Relaxed crystal structures

PbSO3 (P21/m), relaxed in r2SCAN:
{"group": "P2_1/m", "cell": {"a": 4.514, "b": 5.345, "c": 6.71, "beta": 114.45}, "sites": [["Pb", "2e", 0.3662, 0.25, 0.7223], ["S", "2e", 0.0858, 0.25, 0.1738], ["O", "2e", 0.396, 0.25, 0.1335], ["O", "4f", 0.1267, 0.0243, 0.3257]]}

PbInI3 (Cmcm), relaxed in BEEF-vdW:
{"group": "Cmcm", "cell": {"a": 4.747, "b": 15.559, "c": 12.142}, "sites": [["Pb", "4a", 0, 0, 0], ["In", "4c", 0, 0.2531, 0.25], ["I", "4c", 0, 0.9186, 0.25], ["I", "8f", 0, 0.6403, 0.0584]]}

PbInBr3 (Cmcm), relaxed in r2SCAN:
{"group": "Cmcm", "cell": {"a": 4.42, "b": 14.155, "c": 11.166}, "sites": [["Pb", "4a", 0, 0, 0], ["In", "4c", 0, 0.2511, 0.25], ["Br", "4c", 0, 0.9179, 0.25], ["Br", "8f", 0, 0.641, 0.0569]]}

PbInCl3 (R3c), relaxed in r2SCAN:
{"group": "R3c", "cell": {"a": 8.111, "c": 16.695}, "sites": [["Pb", "6a", 0, 0, 0], ["In", "6a", 0, 0, 0.2578], ["Cl", "18b", 0.0966, 0.3902, 0.0553]]}

PbInBr3 (R3c), relaxed in r2SCAN:
{"group": "R3c", "cell": {"a": 8.181, "c": 20.002}, "sites": [["Pb", "6a", 0, 0, 0], ["In", "6a", 0, 0, 0.2882], ["Br", "18b", 0.0785, 0.3618, 0.071]]}

PbGaBr3 (R3c), relaxed in r2SCAN:
{"group": "R3c", "cell": {"a": 7.884, "c": 20.409}, "sites": [["Pb", "6a", 0, 0, 0], ["Ga", "6a", 0, 0, 0.3029], ["Br", "18b", 0.0534, 0.3645, 0.0703]]}

PbInBr3 (R-3), relaxed in BEEF-vdW:
{"group": "R-3", "cell": {"a": 8.087, "c": 22.228}, "sites": [["Pb", "6c", 0, 0, 0.16], ["In", "6c", 0, 0, 0.3588], ["Br", "18f", 0.3158, 0.0336, 0.2466]]}

PbInBr3 (R-3), relaxed in r2SCAN:
{"group": "R-3", "cell": {"a": 7.967, "c": 21.31}, "sites": [["Pb", "6c", 0, 0, 0.1592], ["In", "6c", 0, 0, 0.3581], ["Br", "18f", 0.3118, 0.0407, 0.2497]]}

PbInI3 (R-3), relaxed in BEEF-vdW:
{"group": "R-3", "cell": {"a": 8.495, "c": 23.915}, "sites": [["Pb", "6c", 0, 0, 0.1632], ["In", "6c", 0, 0, 0.3524], ["I", "18f", 0.3226, 0.0288, 0.2467]]}

PbInIBr2 (P-1), relaxed in BEEF-vdW:
{"group": "P-1", "cell": {"a": 8.937, "b": 8.872, "c": 9.215, "alpha": 52.15, "beta": 54.84, "gamma": 55.03}, "sites": [["Pb", "2i", 0.1572, 0.1612, 0.1653], ["In", "2i", 0.3422, 0.3879, 0.3373], ["I", "2i", 0.5831, 0.9571, 0.214], ["Br", "2i", 0.2152, 0.5708, 0.9423], ["Br", "2i", 0.9687, 0.223, 0.5395]]}

Pb2In2IBr5 (P1), relaxed in r2SCAN:
{"group": "P1", "cell": {"a": 8.962, "b": 8.477, "c": 8.724, "alpha": 50.43, "beta": 55.55, "gamma": 54.87}, "sites": [["Pb", "1a", 0.157, 0.16, 0.162], ["Pb", "1a", 0.8173, 0.857, 0.8387], ["In", "1a", 0.3283, 0.3825, 0.3606], ["In", "1a", 0.6374, 0.6026, 0.7067], ["I", "1a", 0.5654, 0.9688, 0.2339], ["Br", "1a", 0.4177, 0.034, 0.7922], ["Br", "1a", 0.1943, 0.593, 0.9197], ["Br", "1a", 0.7725, 0.423, 0.0963], ["Br", "1a", 0.9773, 0.2376, 0.5318], ["Br", "1a", -0.0133, 0.782, 0.473]]}
